K2CdSnO4 (I-4)

This crystal was built from K2CdTiO4 (I-4; itself a constructed crystal) by replacing Ti by Sn.

How was it computed?
The geometry is from r2SCAN (our DFT code, 500 eV cutoff) under symmetry constraints. Single-point runs followed with G0W0@HSE06 (VASP). Values from PBEsol (our DFT code) follow a separate relaxation.

Computing times, on virtual CPUs of a shared AMD EPYC server
Method | k-points | One run
r2SCAN (our DFT code) | 6×6×6 | 60 s on 1 CPU
PBEsol (our DFT code) | 6×6×6 | 26 s on 1 CPU
r2SCAN+D3(BJ)-ATM (our DFT code) | 6×6×6 | 28 s on 1 CPU
HSE06 (our DFT code) | 3×3×3 | 27 s on 1 CPU
DD-r2SCANH (our DFT code) | 3×3×3 | 43 s on 1 CPU
G0W0@HSE06 (VASP) | 2×2×2 | not given
QSGW (VASP) | 2×2×2 | not given
G0W0+BSE (VASP) | 5×5×5 | not given
One run is the wall time to compute the 8-atom cell from scratch, at fixed geometry with those k-points, plus any analysis of its bands, orbitals and charges, which differs between methods. One run of DD-r2SCANH (our DFT code) leaves out the run for its permittivity. The time of a method with +BSE in its name includes its semilocal bands and screening, but not the run whose gap it borrows.

The G0W0@HSE06 gap is rough, as its basis and k-mesh aren't fully converged.

Where are the atoms?
The crystal is tetragonal (I-4). Its primitive cell in fractional coordinates:
a, b, c = 5.808, 5.808, 5.808 Å; α, β, γ = 117.02°, 117.02°, 95.24°
O 0.4563 0.8989 0.1091
O 0.1011 0.2101 0.5574
O 0.7899 0.3472 0.8909
O 0.6528 0.5437 0.4426
K 0 0 0
K 0.25 0.75 0.5
Sn 0.75 0.25 0.5
Cd 0.5 0.5 0

What does the calculation predict?
Property | r2SCAN | G0W0@HSE06 | PBEsol
Band gap (eV) | 2.19 | 3.89 | 1.68
Formation energy (eV/atom) | −1.604 | n/a | −1.477
Volume per atom (Å³) | 18.02 | n/a | 17.96
Mean static permittivity | 10.6 | n/a | 11.1
Harmonic-mean electron mass (m_e) | 0.386 | n/a | 0.368

In r2SCAN the gap is direct; the valence edge is mainly O p. QSGW tends to overestimate gaps. The self-consistent QSGW in the program VASP gives a band gap of 4.88 eV. The machine-learned potential MACE-MPA-0 disagrees on the volume per atom, giving 19.42 Å³. Excitons were added by the Bethe-Salpeter equation (G0W0+BSE, in VASP), on r2SCAN bands moved rigidly to the gap of G0W0@HSE06. The equation's k-mesh and limited bands can put its refractive index 5% off, or 10% near the absorption edge. Too narrow a borrowed gap puts the excitons too low by as much, and an index too high. In G0W0+BSE, the mean refractive index at 589 nm is 1.92.

What is known of its stability?
At 0 K, r2SCAN finds no imaginary vibration at the zone centre, though PBEsol finds almost no stiffness against one strain.